Relaxed structures from a DFT study of these cases:
- a 2-atom Rh cluster on bare TiC(100)
- a single Rh adatom on bare TiC(100)
- a 3-atom Rh cluster on bare TiC(100)
- a 4-atom Rh cluster on bare TiC(100)
- a 5-atom Rh cluster on bare TiC(100)
- a 6-atom Rh cluster on bare TiC(100)

They can include metastable forms and reference structures, such as a clean host or a free molecule. Learned potentials proposed many of the starting structures, and made any amorphous part.

A slab (C52Rh2Ti52, net moment 1.8 μB), relaxed in PBEsol with the first 52 atoms held:
106
Lattice="11.0156 0 0 0 11.0156 0 0 0 25" pbc="T T F"
C 0 0 2
Ti 2.118 0.424 2
C 4.237 0.847 2
Ti 6.355 1.271 2
C 8.474 1.695 2
Ti 10.592 2.118 2
C 1.695 2.542 2
Ti 3.813 2.966 2
C 5.932 3.389 2
Ti 8.05 3.813 2
C 10.168 4.237 2
Ti 1.271 4.66 2
C 3.389 5.084 2
Ti 5.508 5.508 2
C 7.626 5.932 2
Ti 9.745 6.355 2
C 0.847 6.779 2
Ti 2.966 7.202 2
C 5.084 7.626 2
Ti 7.202 8.05 2
C 9.321 8.474 2
Ti 0.424 8.897 2
C 2.542 9.321 2
Ti 4.66 9.745 2
C 6.779 10.168 2
Ti 8.897 10.592 2
Ti 0 0 4.16
C 2.118 0.424 4.16
Ti 4.237 0.847 4.16
C 6.355 1.271 4.16
Ti 8.474 1.695 4.16
C 10.592 2.118 4.16
Ti 1.695 2.542 4.16
C 3.813 2.966 4.16
Ti 5.932 3.389 4.16
C 8.05 3.813 4.16
Ti 10.168 4.237 4.16
C 1.271 4.66 4.16
Ti 3.389 5.084 4.16
C 5.508 5.508 4.16
Ti 7.626 5.932 4.16
C 9.745 6.355 4.16
Ti 0.847 6.779 4.16
C 2.966 7.202 4.16
Ti 5.084 7.626 4.16
C 7.202 8.05 4.16
Ti 9.321 8.474 4.16
C 0.424 8.897 4.16
Ti 2.542 9.321 4.16
C 4.66 9.745 4.16
Ti 6.779 10.168 4.16
C 8.897 10.592 4.16
C 0 0 6.288
Ti 2.122 0.429 6.269
C 4.235 0.851 6.291
Ti 6.347 1.266 6.269
C 8.465 1.681 6.285
Ti 10.588 2.101 6.262
C 1.687 2.552 6.312
Ti 3.802 2.973 6.284
C 5.924 3.388 6.293
Ti 8.029 3.804 6.264
C 10.165 4.235 6.285
Ti 1.262 4.668 6.29
C 3.383 5.089 6.314
Ti 5.508 5.508 6.273
C 7.632 5.926 6.313
Ti 9.753 6.348 6.29
C 0.85 6.781 6.285
Ti 2.987 7.212 6.264
C 5.092 7.627 6.293
Ti 7.214 8.043 6.284
C 9.328 8.464 6.312
Ti 0.427 8.914 6.262
C 2.551 9.335 6.285
Ti 4.668 9.75 6.269
C 6.78 10.164 6.291
Ti 8.893 10.587 6.269
Ti 8.445 1.656 8.341
Ti 10.07 4.096 8.331
Ti 0.946 6.92 8.331
Ti 2.571 9.36 8.341
Ti 0 0 8.35
Ti 4.24 0.853 8.352
C 10.565 2.076 8.447
Ti 1.686 2.515 8.376
Ti 5.917 3.376 8.352
C 8.012 3.77 8.447
Ti 3.416 5.103 8.379
Ti 7.599 5.912 8.379
C 3.003 7.245 8.448
Ti 5.098 7.639 8.352
Ti 9.329 8.501 8.376
C 0.45 8.94 8.448
Ti 6.776 10.163 8.352
C 2.119 0.446 8.465
C 6.342 1.261 8.461
C 3.802 2.973 8.47
C 5.508 5.508 8.477
C 7.214 8.043 8.47
C 4.673 9.754 8.461
C 8.897 10.57 8.465
C 1.231 4.692 8.636
C 9.785 6.323 8.636
Rh 0.001 5.509 10.057
Rh 0.004 5.516 12.34

A slab (C52Rh3Ti52), relaxed in r2SCAN+rVV10 with the first 52 atoms held:
107
Lattice="11.0156 0 0 0 11.0156 0 0 0 25" pbc="T T F"
C 0 0 2
Ti 2.118 0.424 2
C 4.237 0.847 2
Ti 6.355 1.271 2
C 8.474 1.695 2
Ti 10.592 2.118 2
C 1.695 2.542 2
Ti 3.813 2.966 2
C 5.932 3.389 2
Ti 8.05 3.813 2
C 10.168 4.237 2
Ti 1.271 4.66 2
C 3.389 5.084 2
Ti 5.508 5.508 2
C 7.626 5.932 2
Ti 9.745 6.355 2
C 0.847 6.779 2
Ti 2.966 7.202 2
C 5.084 7.626 2
Ti 7.202 8.05 2
C 9.321 8.474 2
Ti 0.424 8.897 2
C 2.542 9.321 2
Ti 4.66 9.745 2
C 6.779 10.168 2
Ti 8.897 10.592 2
Ti 0 0 4.16
C 2.118 0.424 4.16
Ti 4.237 0.847 4.16
C 6.355 1.271 4.16
Ti 8.474 1.695 4.16
C 10.592 2.118 4.16
Ti 1.695 2.542 4.16
C 3.813 2.966 4.16
Ti 5.932 3.389 4.16
C 8.05 3.813 4.16
Ti 10.168 4.237 4.16
C 1.271 4.66 4.16
Ti 3.389 5.084 4.16
C 5.508 5.508 4.16
Ti 7.626 5.932 4.16
C 9.745 6.355 4.16
Ti 0.847 6.779 4.16
C 2.966 7.202 4.16
Ti 5.084 7.626 4.16
C 7.202 8.05 4.16
Ti 9.321 8.474 4.16
C 0.424 8.897 4.16
Ti 2.542 9.321 4.16
C 4.66 9.745 4.16
Ti 6.779 10.168 4.16
C 8.897 10.592 4.16
Ti 2.117 0.422 6.293
C 4.234 0.837 6.316
Ti 6.35 1.274 6.324
C 8.474 1.694 6.328
Ti 10.595 2.117 6.292
C 1.684 2.533 6.318
Ti 3.813 2.966 6.327
C 5.942 3.398 6.318
Ti 8.047 3.814 6.292
C 10.168 4.238 6.329
Ti 1.276 4.658 6.324
C 3.393 5.095 6.316
Ti 5.509 5.51 6.293
C 7.63 5.938 6.313
Ti 9.746 6.357 6.292
C 0.847 6.779 6.326
Ti 2.967 7.201 6.291
C 5.085 7.629 6.311
Ti 7.205 8.05 6.285
C 9.321 8.474 6.314
Ti 0.421 8.897 6.285
C 2.541 9.319 6.311
Ti 4.659 9.746 6.292
C 6.779 10.168 6.326
Ti 8.896 10.591 6.292
C 11.012 11.009 6.314
Ti 4.196 0.773 8.439
Ti 8.518 1.693 8.404
Ti 1.645 2.474 8.439
C 3.813 2.966 8.387
Ti 5.981 3.457 8.439
Ti 10.124 4.239 8.404
Ti 3.43 5.158 8.439
Ti 7.636 5.958 8.391
Ti 0.836 6.826 8.403
Ti 5.091 7.642 8.387
Ti 9.321 8.473 8.392
Ti 2.535 9.306 8.387
Ti 6.791 10.121 8.403
Ti 11.006 10.989 8.391
C 2.092 0.384 8.489
C 6.366 1.263 8.497
C 10.575 2.089 8.493
C 8.067 3.843 8.493
C 1.26 4.668 8.497
C 5.534 5.547 8.489
C 9.747 6.363 8.513
C 2.978 7.218 8.49
C 7.209 8.065 8.493
C 0.417 8.882 8.493
C 4.648 9.729 8.49
C 8.895 10.584 8.513
Rh 3.813 2.965 10.241
Rh 5.961 1.542 10.323
Rh 1.665 4.388 10.323

A slab (C52Rh3Ti52), relaxed in r2SCAN+rVV10 with the first 52 atoms held:
107
Lattice="11.0156 0 0 0 11.0156 0 0 0 25" pbc="T T F"
C 0 0 2
Ti 2.118 0.424 2
C 4.237 0.847 2
Ti 6.355 1.271 2
C 8.474 1.695 2
Ti 10.592 2.118 2
C 1.695 2.542 2
Ti 3.813 2.966 2
C 5.932 3.389 2
Ti 8.05 3.813 2
C 10.168 4.237 2
Ti 1.271 4.66 2
C 3.389 5.084 2
Ti 5.508 5.508 2
C 7.626 5.932 2
Ti 9.745 6.355 2
C 0.847 6.779 2
Ti 2.966 7.202 2
C 5.084 7.626 2
Ti 7.202 8.05 2
C 9.321 8.474 2
Ti 0.424 8.897 2
C 2.542 9.321 2
Ti 4.66 9.745 2
C 6.779 10.168 2
Ti 8.897 10.592 2
Ti 0 0 4.16
C 2.118 0.424 4.16
Ti 4.237 0.847 4.16
C 6.355 1.271 4.16
Ti 8.474 1.695 4.16
C 10.592 2.118 4.16
Ti 1.695 2.542 4.16
C 3.813 2.966 4.16
Ti 5.932 3.389 4.16
C 8.05 3.813 4.16
Ti 10.168 4.237 4.16
C 1.271 4.66 4.16
Ti 3.389 5.084 4.16
C 5.508 5.508 4.16
Ti 7.626 5.932 4.16
C 9.745 6.355 4.16
Ti 0.847 6.779 4.16
C 2.966 7.202 4.16
Ti 5.084 7.626 4.16
C 7.202 8.05 4.16
Ti 9.321 8.474 4.16
C 0.424 8.897 4.16
Ti 2.542 9.321 4.16
C 4.66 9.745 4.16
Ti 6.779 10.168 4.16
C 8.897 10.592 4.16
C 0.002 0.002 6.313
Ti 2.119 0.435 6.292
C 4.238 0.849 6.331
Ti 6.361 1.25 6.284
C 8.484 1.681 6.324
Ti 10.599 2.114 6.294
C 1.704 2.547 6.332
Ti 3.828 2.984 6.327
C 5.933 3.386 6.308
Ti 8.059 3.804 6.31
C 10.181 4.233 6.321
Ti 1.264 4.659 6.282
C 3.399 5.093 6.328
Ti 5.512 5.505 6.274
C 7.623 5.928 6.307
Ti 9.756 6.359 6.277
C 0.841 6.787 6.305
Ti 2.953 7.214 6.283
C 5.079 7.617 6.328
Ti 7.189 8.03 6.326
C 9.316 8.473 6.328
Ti 0.419 8.907 6.282
C 2.533 9.332 6.308
Ti 4.653 9.755 6.283
C 6.777 10.155 6.333
Ti 8.895 10.581 6.295
Ti 0.009 0.001 8.391
Ti 4.223 0.819 8.407
Ti 8.517 1.632 8.408
Ti 1.694 2.535 8.417
Ti 5.996 3.234 8.4
Ti 10.23 4.227 8.405
Ti 3.26 5.148 8.405
Ti 7.786 5.927 8.397
Ti 0.827 6.81 8.38
Ti 4.973 7.728 8.409
Ti 9.346 8.492 8.405
Ti 2.504 9.345 8.383
Ti 6.777 10.16 8.417
C 2.117 0.434 8.501
C 6.375 1.219 8.494
C 10.622 2.106 8.507
C 8.116 3.764 8.497
C 1.259 4.686 8.493
C 9.779 6.358 8.486
C 2.918 7.241 8.475
C 0.412 8.911 8.498
C 4.623 9.754 8.499
C 8.902 10.58 8.502
C 3.836 2.984 8.61
C 7.191 8.019 8.61
C 5.407 5.569 8.976
Rh 4.746 4.236 10.227
Rh 6.383 6.69 10.224
Rh 7.438 4.215 10.252

A slab (C52Rh3Ti52, net moment 2.4 μB), relaxed in r2SCAN+rVV10 with the first 52 atoms held:
107
Lattice="11.0156 0 0 0 11.0156 0 0 0 25" pbc="T T F"
C 0 0 2
Ti 2.118 0.424 2
C 4.237 0.847 2
Ti 6.355 1.271 2
C 8.474 1.695 2
Ti 10.592 2.118 2
C 1.695 2.542 2
Ti 3.813 2.966 2
C 5.932 3.389 2
Ti 8.05 3.813 2
C 10.168 4.237 2
Ti 1.271 4.66 2
C 3.389 5.084 2
Ti 5.508 5.508 2
C 7.626 5.932 2
Ti 9.745 6.355 2
C 0.847 6.779 2
Ti 2.966 7.202 2
C 5.084 7.626 2
Ti 7.202 8.05 2
C 9.321 8.474 2
Ti 0.424 8.897 2
C 2.542 9.321 2
Ti 4.66 9.745 2
C 6.779 10.168 2
Ti 8.897 10.592 2
Ti 0 0 4.16
C 2.118 0.424 4.16
Ti 4.237 0.847 4.16
C 6.355 1.271 4.16
Ti 8.474 1.695 4.16
C 10.592 2.118 4.16
Ti 1.695 2.542 4.16
C 3.813 2.966 4.16
Ti 5.932 3.389 4.16
C 8.05 3.813 4.16
Ti 10.168 4.237 4.16
C 1.271 4.66 4.16
Ti 3.389 5.084 4.16
C 5.508 5.508 4.16
Ti 7.626 5.932 4.16
C 9.745 6.355 4.16
Ti 0.847 6.779 4.16
C 2.966 7.202 4.16
Ti 5.084 7.626 4.16
C 7.202 8.05 4.16
Ti 9.321 8.474 4.16
C 0.424 8.897 4.16
Ti 2.542 9.321 4.16
C 4.66 9.745 4.16
Ti 6.779 10.168 4.16
C 8.897 10.592 4.16
Ti 5.508 5.508 6.247
C 0 0 6.313
Ti 2.119 0.434 6.294
C 4.241 0.851 6.333
Ti 6.363 1.257 6.285
C 8.482 1.685 6.313
Ti 10.598 2.112 6.286
C 1.701 2.547 6.329
Ti 3.83 2.99 6.342
C 5.938 3.403 6.334
Ti 8.056 3.805 6.294
C 10.179 4.234 6.311
Ti 1.262 4.66 6.282
C 3.404 5.095 6.333
C 7.611 5.921 6.334
Ti 9.754 6.355 6.282
C 0.837 6.782 6.312
Ti 2.96 7.211 6.293
C 5.078 7.613 6.334
Ti 7.186 8.025 6.343
C 9.315 8.468 6.329
Ti 0.417 8.904 6.286
C 2.534 9.33 6.313
Ti 4.653 9.759 6.285
C 6.775 10.165 6.333
Ti 8.897 10.582 6.294
Ti 0 0 8.392
Ti 4.23 0.837 8.407
Ti 8.514 1.669 8.386
Ti 1.681 2.534 8.402
Ti 6.043 3.277 8.433
Ti 10.194 4.212 8.388
Ti 3.25 5.144 8.428
Ti 7.765 5.872 8.429
Ti 0.822 6.803 8.388
Ti 4.973 7.738 8.432
Ti 9.335 8.482 8.402
Ti 2.502 9.347 8.386
Ti 6.785 10.178 8.407
C 2.115 0.436 8.499
C 6.386 1.258 8.507
C 10.609 2.109 8.498
C 8.105 3.775 8.486
C 1.262 4.682 8.499
C 9.754 6.334 8.499
C 2.911 7.241 8.486
C 0.406 8.907 8.498
C 4.629 9.757 8.506
C 8.901 10.579 8.499
C 3.819 2.971 8.563
C 7.196 8.045 8.563
C 5.506 5.509 9.168
Rh 4.579 4.105 10.23
Rh 6.44 6.909 10.23
Rh 5.532 5.491 11.992

A slab (C52Rh3Ti52), relaxed in r2SCAN+rVV10 with the first 52 atoms held:
107
Lattice="11.0156 0 0 0 11.0156 0 0 0 25" pbc="T T F"
C 0 0 2
Ti 2.118 0.424 2
C 4.237 0.847 2
Ti 6.355 1.271 2
C 8.474 1.695 2
Ti 10.592 2.118 2
C 1.695 2.542 2
Ti 3.813 2.966 2
C 5.932 3.389 2
Ti 8.05 3.813 2
C 10.168 4.237 2
Ti 1.271 4.66 2
C 3.389 5.084 2
Ti 5.508 5.508 2
C 7.626 5.932 2
Ti 9.745 6.355 2
C 0.847 6.779 2
Ti 2.966 7.202 2
C 5.084 7.626 2
Ti 7.202 8.05 2
C 9.321 8.474 2
Ti 0.424 8.897 2
C 2.542 9.321 2
Ti 4.66 9.745 2
C 6.779 10.168 2
Ti 8.897 10.592 2
Ti 0 0 4.16
C 2.118 0.424 4.16
Ti 4.237 0.847 4.16
C 6.355 1.271 4.16
Ti 8.474 1.695 4.16
C 10.592 2.118 4.16
Ti 1.695 2.542 4.16
C 3.813 2.966 4.16
Ti 5.932 3.389 4.16
C 8.05 3.813 4.16
Ti 10.168 4.237 4.16
C 1.271 4.66 4.16
Ti 3.389 5.084 4.16
C 5.508 5.508 4.16
Ti 7.626 5.932 4.16
C 9.745 6.355 4.16
Ti 0.847 6.779 4.16
C 2.966 7.202 4.16
Ti 5.084 7.626 4.16
C 7.202 8.05 4.16
Ti 9.321 8.474 4.16
C 0.424 8.897 4.16
Ti 2.542 9.321 4.16
C 4.66 9.745 4.16
Ti 6.779 10.168 4.16
C 8.897 10.592 4.16
Ti 3.811 2.962 6.219
Ti 2.115 0.422 6.321
C 4.233 0.857 6.319
Ti 6.341 1.286 6.33
C 8.466 1.698 6.333
Ti 10.569 2.114 6.282
C 1.701 2.545 6.322
C 5.915 3.391 6.338
Ti 8.057 3.821 6.283
C 10.167 4.239 6.33
Ti 1.289 4.653 6.33
C 3.396 5.069 6.339
Ti 5.509 5.506 6.297
C 7.633 5.94 6.311
Ti 9.753 6.357 6.291
C 0.851 6.775 6.333
Ti 2.964 7.208 6.283
C 5.091 7.631 6.31
Ti 7.211 8.051 6.281
C 9.325 8.474 6.313
Ti 0.42 8.892 6.292
C 2.541 9.312 6.325
Ti 4.667 9.728 6.275
C 6.783 10.172 6.326
Ti 8.89 10.592 6.293
C 11.008 11.01 6.326
Ti 4.269 0.682 8.402
Ti 8.479 1.696 8.416
Ti 1.523 2.509 8.406
Ti 6.052 3.497 8.438
Ti 10.129 4.26 8.401
Ti 3.441 5.234 8.437
Ti 7.651 5.974 8.383
Ti 0.836 6.795 8.416
Ti 5.12 7.649 8.383
Ti 9.327 8.471 8.391
Ti 2.536 9.277 8.402
Ti 6.811 10.138 8.398
Ti 10.972 10.982 8.403
C 2.078 0.369 8.519
C 10.547 2.108 8.489
C 8.046 3.84 8.504
C 5.526 5.53 8.496
C 9.745 6.36 8.503
C 2.985 7.207 8.496
C 7.212 8.052 8.499
C 0.416 8.875 8.511
C 4.672 9.713 8.484
C 8.896 10.582 8.505
C 6.347 1.257 8.593
C 1.256 4.654 8.6
C 3.688 2.787 9.438
Rh 2.67 1.253 10.254
Rh 5.291 2.032 10.264
Rh 2.379 3.973 10.267

A slab (C52Rh3Ti52), relaxed in RPBE with the first 52 atoms held:
107
Lattice="11.0156 0 0 0 11.0156 0 0 0 25" pbc="T T F"
C 0 0 2
Ti 2.118 0.424 2
C 4.237 0.847 2
Ti 6.355 1.271 2
C 8.474 1.695 2
Ti 10.592 2.118 2
C 1.695 2.542 2
Ti 3.813 2.966 2
C 5.932 3.389 2
Ti 8.05 3.813 2
C 10.168 4.237 2
Ti 1.271 4.66 2
C 3.389 5.084 2
Ti 5.508 5.508 2
C 7.626 5.932 2
Ti 9.745 6.355 2
C 0.847 6.779 2
Ti 2.966 7.202 2
C 5.084 7.626 2
Ti 7.202 8.05 2
C 9.321 8.474 2
Ti 0.424 8.897 2
C 2.542 9.321 2
Ti 4.66 9.745 2
C 6.779 10.168 2
Ti 8.897 10.592 2
Ti 0 0 4.16
C 2.118 0.424 4.16
Ti 4.237 0.847 4.16
C 6.355 1.271 4.16
Ti 8.474 1.695 4.16
C 10.592 2.118 4.16
Ti 1.695 2.542 4.16
C 3.813 2.966 4.16
Ti 5.932 3.389 4.16
C 8.05 3.813 4.16
Ti 10.168 4.237 4.16
C 1.271 4.66 4.16
Ti 3.389 5.084 4.16
C 5.508 5.508 4.16
Ti 7.626 5.932 4.16
C 9.745 6.355 4.16
Ti 0.847 6.779 4.16
C 2.966 7.202 4.16
Ti 5.084 7.626 4.16
C 7.202 8.05 4.16
Ti 9.321 8.474 4.16
C 0.424 8.897 4.16
Ti 2.542 9.321 4.16
C 4.66 9.745 4.16
Ti 6.779 10.168 4.16
C 8.897 10.592 4.16
Ti 2.116 0.422 6.319
C 4.234 0.839 6.347
Ti 10.594 2.118 6.317
C 1.686 2.535 6.349
C 5.94 3.397 6.349
Ti 8.048 3.814 6.317
C 3.392 5.093 6.347
Ti 5.51 5.51 6.319
C 7.63 5.938 6.34
Ti 9.747 6.357 6.317
Ti 2.967 7.201 6.317
C 5.085 7.628 6.337
Ti 7.205 8.05 6.309
C 9.321 8.474 6.34
Ti 0.421 8.897 6.309
C 2.541 9.319 6.337
Ti 4.659 9.746 6.317
Ti 8.895 10.591 6.317
C 11.012 11.009 6.34
Ti 6.35 1.273 6.353
C 8.473 1.694 6.356
Ti 3.813 2.966 6.361
C 10.169 4.238 6.356
Ti 1.276 4.658 6.353
C 0.848 6.779 6.354
C 6.778 10.168 6.354
Ti 7.637 5.958 8.441
Ti 5.092 7.641 8.437
Ti 9.321 8.474 8.443
Ti 2.534 9.306 8.437
Ti 11.005 10.989 8.441
Ti 4.197 0.773 8.497
Ti 8.518 1.692 8.456
Ti 1.645 2.475 8.498
C 3.813 2.966 8.466
Ti 5.981 3.456 8.498
Ti 10.124 4.239 8.456
Ti 3.43 5.158 8.497
Ti 0.836 6.828 8.455
Ti 6.79 10.119 8.455
C 2.091 0.383 8.561
C 6.366 1.262 8.579
C 10.574 2.089 8.562
C 8.067 3.842 8.562
C 1.26 4.67 8.579
C 5.535 5.548 8.561
C 9.746 6.363 8.584
C 2.978 7.219 8.56
C 7.209 8.064 8.565
C 0.417 8.883 8.565
C 4.648 9.728 8.56
C 8.896 10.584 8.583
Rh 3.813 2.965 10.344
Rh 5.994 1.523 10.432
Rh 1.632 4.408 10.432

A slab (C52Rh3Ti52), relaxed in PBEsol with the first 52 atoms held:
107
Lattice="11.0156 0 0 0 11.0156 0 0 0 25" pbc="T T F"
C 0 0 2
Ti 2.118 0.424 2
C 4.237 0.847 2
Ti 6.355 1.271 2
C 8.474 1.695 2
Ti 10.592 2.118 2
C 1.695 2.542 2
Ti 3.813 2.966 2
C 5.932 3.389 2
Ti 8.05 3.813 2
C 10.168 4.237 2
Ti 1.271 4.66 2
C 3.389 5.084 2
Ti 5.508 5.508 2
C 7.626 5.932 2
Ti 9.745 6.355 2
C 0.847 6.779 2
Ti 2.966 7.202 2
C 5.084 7.626 2
Ti 7.202 8.05 2
C 9.321 8.474 2
Ti 0.424 8.897 2
C 2.542 9.321 2
Ti 4.66 9.745 2
C 6.779 10.168 2
Ti 8.897 10.592 2
Ti 0 0 4.16
C 2.118 0.424 4.16
Ti 4.237 0.847 4.16
C 6.355 1.271 4.16
Ti 8.474 1.695 4.16
C 10.592 2.118 4.16
Ti 1.695 2.542 4.16
C 3.813 2.966 4.16
Ti 5.932 3.389 4.16
C 8.05 3.813 4.16
Ti 10.168 4.237 4.16
C 1.271 4.66 4.16
Ti 3.389 5.084 4.16
C 5.508 5.508 4.16
Ti 7.626 5.932 4.16
C 9.745 6.355 4.16
Ti 0.847 6.779 4.16
C 2.966 7.202 4.16
Ti 5.084 7.626 4.16
C 7.202 8.05 4.16
Ti 9.321 8.474 4.16
C 0.424 8.897 4.16
Ti 2.542 9.321 4.16
C 4.66 9.745 4.16
Ti 6.779 10.168 4.16
C 8.897 10.592 4.16
Ti 2.116 0.42 6.27
C 4.233 0.837 6.293
Ti 6.351 1.272 6.3
C 8.474 1.694 6.303
Ti 10.594 2.117 6.271
C 1.684 2.533 6.294
Ti 3.813 2.966 6.299
C 5.942 3.398 6.294
Ti 8.048 3.814 6.271
C 10.168 4.238 6.303
Ti 1.275 4.659 6.3
C 3.393 5.095 6.293
Ti 5.51 5.511 6.27
C 7.63 5.939 6.288
Ti 9.746 6.357 6.271
C 0.847 6.78 6.301
Ti 2.967 7.202 6.27
C 5.085 7.629 6.286
Ti 7.206 8.05 6.264
C 9.321 8.474 6.288
Ti 0.42 8.897 6.264
C 2.541 9.319 6.286
Ti 4.659 9.745 6.27
C 6.779 10.168 6.301
Ti 8.896 10.59 6.271
C 11.012 11.009 6.288
C 3.813 2.966 8.348
Ti 7.637 5.958 8.348
Ti 5.092 7.641 8.344
Ti 9.321 8.474 8.347
Ti 2.534 9.306 8.344
Ti 11.005 10.989 8.348
Ti 4.193 0.773 8.394
Ti 8.517 1.693 8.362
Ti 1.645 2.472 8.395
Ti 5.981 3.459 8.395
Ti 10.125 4.239 8.363
Ti 3.433 5.159 8.394
Ti 0.836 6.827 8.361
Ti 6.79 10.12 8.361
C 2.09 0.382 8.452
C 6.367 1.261 8.457
C 10.574 2.088 8.456
C 8.068 3.844 8.456
C 1.259 4.671 8.457
C 5.536 5.55 8.452
C 9.746 6.363 8.474
C 2.979 7.219 8.453
C 7.21 8.064 8.457
C 0.416 8.883 8.457
C 4.647 9.728 8.453
C 8.896 10.584 8.474
Rh 3.813 2.965 10.189
Rh 5.955 1.547 10.261
Rh 1.672 4.383 10.261

A slab (C52Rh3Ti52, net moment 2 μB), relaxed in RPBE with the first 52 atoms held:
107
Lattice="11.0156 0 0 0 11.0156 0 0 0 25" pbc="T T F"
C 0 0 2
Ti 2.118 0.424 2
C 4.237 0.847 2
Ti 6.355 1.271 2
C 8.474 1.695 2
Ti 10.592 2.118 2
C 1.695 2.542 2
Ti 3.813 2.966 2
C 5.932 3.389 2
Ti 8.05 3.813 2
C 10.168 4.237 2
Ti 1.271 4.66 2
C 3.389 5.084 2
Ti 5.508 5.508 2
C 7.626 5.932 2
Ti 9.745 6.355 2
C 0.847 6.779 2
Ti 2.966 7.202 2
C 5.084 7.626 2
Ti 7.202 8.05 2
C 9.321 8.474 2
Ti 0.424 8.897 2
C 2.542 9.321 2
Ti 4.66 9.745 2
C 6.779 10.168 2
Ti 8.897 10.592 2
Ti 0 0 4.16
C 2.118 0.424 4.16
Ti 4.237 0.847 4.16
C 6.355 1.271 4.16
Ti 8.474 1.695 4.16
C 10.592 2.118 4.16
Ti 1.695 2.542 4.16
C 3.813 2.966 4.16
Ti 5.932 3.389 4.16
C 8.05 3.813 4.16
Ti 10.168 4.237 4.16
C 1.271 4.66 4.16
Ti 3.389 5.084 4.16
C 5.508 5.508 4.16
Ti 7.626 5.932 4.16
C 9.745 6.355 4.16
Ti 0.847 6.779 4.16
C 2.966 7.202 4.16
Ti 5.084 7.626 4.16
C 7.202 8.05 4.16
Ti 9.321 8.474 4.16
C 0.424 8.897 4.16
Ti 2.542 9.321 4.16
C 4.66 9.745 4.16
Ti 6.779 10.168 4.16
C 8.897 10.592 4.16
C 0 0 6.341
Ti 2.119 0.434 6.322
Ti 6.361 1.259 6.314
C 8.481 1.686 6.341
Ti 10.598 2.113 6.313
Ti 8.053 3.807 6.323
C 10.177 4.234 6.339
Ti 1.264 4.66 6.31
Ti 5.508 5.508 6.255
Ti 9.751 6.355 6.31
C 0.838 6.782 6.339
Ti 2.962 7.208 6.323
Ti 0.418 8.903 6.313
C 2.534 9.33 6.341
Ti 4.655 9.756 6.315
Ti 8.896 10.582 6.322
C 4.24 0.852 6.363
C 1.701 2.547 6.359
Ti 3.83 2.99 6.37
C 5.936 3.403 6.365
C 3.404 5.094 6.364
C 7.611 5.922 6.364
C 5.08 7.612 6.365
Ti 7.186 8.026 6.37
C 9.314 8.469 6.358
C 6.776 10.164 6.363
Ti 0 0 8.446
Ti 8.51 1.671 8.438
Ti 10.192 4.215 8.439
Ti 0.823 6.801 8.438
Ti 2.505 9.345 8.438
Ti 4.231 0.837 8.462
Ti 1.681 2.536 8.458
Ti 6.03 3.287 8.494
Ti 3.264 5.137 8.489
Ti 7.752 5.879 8.49
Ti 4.985 7.729 8.494
Ti 9.334 8.479 8.458
Ti 6.785 10.179 8.462
C 2.115 0.434 8.571
C 6.385 1.261 8.575
C 10.608 2.11 8.57
C 3.82 2.973 8.65
C 8.098 3.779 8.553
C 1.264 4.682 8.567
C 9.752 6.334 8.567
C 2.917 7.236 8.554
C 7.196 8.043 8.65
C 0.407 8.906 8.57
C 4.631 9.755 8.575
C 8.9 10.581 8.571
C 5.508 5.508 9.353
Rh 4.569 4.094 10.372
Rh 6.446 6.923 10.373
Rh 5.508 5.511 12.169

A slab (C52Rh3Ti52, net moment 1.7 μB), relaxed in PBEsol with the first 52 atoms held:
107
Lattice="11.0156 0 0 0 11.0156 0 0 0 25" pbc="T T F"
C 0 0 2
Ti 2.118 0.424 2
C 4.237 0.847 2
Ti 6.355 1.271 2
C 8.474 1.695 2
Ti 10.592 2.118 2
C 1.695 2.542 2
Ti 3.813 2.966 2
C 5.932 3.389 2
Ti 8.05 3.813 2
C 10.168 4.237 2
Ti 1.271 4.66 2
C 3.389 5.084 2
Ti 5.508 5.508 2
C 7.626 5.932 2
Ti 9.745 6.355 2
C 0.847 6.779 2
Ti 2.966 7.202 2
C 5.084 7.626 2
Ti 7.202 8.05 2
C 9.321 8.474 2
Ti 0.424 8.897 2
C 2.542 9.321 2
Ti 4.66 9.745 2
C 6.779 10.168 2
Ti 8.897 10.592 2
Ti 0 0 4.16
C 2.118 0.424 4.16
Ti 4.237 0.847 4.16
C 6.355 1.271 4.16
Ti 8.474 1.695 4.16
C 10.592 2.118 4.16
Ti 1.695 2.542 4.16
C 3.813 2.966 4.16
Ti 5.932 3.389 4.16
C 8.05 3.813 4.16
Ti 10.168 4.237 4.16
C 1.271 4.66 4.16
Ti 3.389 5.084 4.16
C 5.508 5.508 4.16
Ti 7.626 5.932 4.16
C 9.745 6.355 4.16
Ti 0.847 6.779 4.16
C 2.966 7.202 4.16
Ti 5.084 7.626 4.16
C 7.202 8.05 4.16
Ti 9.321 8.474 4.16
C 0.424 8.897 4.16
Ti 2.542 9.321 4.16
C 4.66 9.745 4.16
Ti 6.779 10.168 4.16
C 8.897 10.592 4.16
Ti 5.508 5.508 6.238
C 0 0 6.288
Ti 2.118 0.433 6.273
C 4.24 0.852 6.307
Ti 6.363 1.256 6.266
C 8.483 1.684 6.287
Ti 10.599 2.112 6.266
C 1.7 2.548 6.303
Ti 3.828 2.987 6.319
C 5.939 3.402 6.307
Ti 8.059 3.803 6.267
C 10.178 4.233 6.285
Ti 1.262 4.661 6.262
C 3.402 5.097 6.305
C 7.613 5.919 6.306
Ti 9.754 6.355 6.262
C 0.837 6.783 6.285
Ti 2.956 7.212 6.267
C 5.077 7.614 6.307
Ti 7.187 8.029 6.319
C 9.315 8.468 6.303
Ti 0.416 8.903 6.266
C 2.533 9.332 6.287
Ti 4.653 9.759 6.266
C 6.776 10.164 6.307
Ti 8.898 10.582 6.273
Ti 0 0 8.349
Ti 8.513 1.667 8.343
Ti 10.194 4.215 8.343
Ti 0.822 6.8 8.343
Ti 2.503 9.349 8.343
Ti 4.233 0.839 8.366
Ti 1.68 2.54 8.363
Ti 6.051 3.29 8.384
C 8.111 3.769 8.443
Ti 3.26 5.157 8.379
Ti 7.755 5.858 8.379
C 2.905 7.246 8.444
Ti 4.964 7.726 8.383
Ti 9.335 8.475 8.364
Ti 6.782 10.177 8.366
C 2.113 0.436 8.462
C 6.394 1.254 8.463
C 10.613 2.108 8.458
C 3.813 2.965 8.524
C 1.259 4.686 8.457
C 9.757 6.329 8.457
C 7.202 8.051 8.524
C 0.403 8.908 8.458
C 4.622 9.762 8.463
C 8.902 10.58 8.462
C 5.509 5.507 9.107
Rh 4.554 4.069 10.156
Rh 6.461 6.947 10.157
Rh 5.495 5.518 11.794
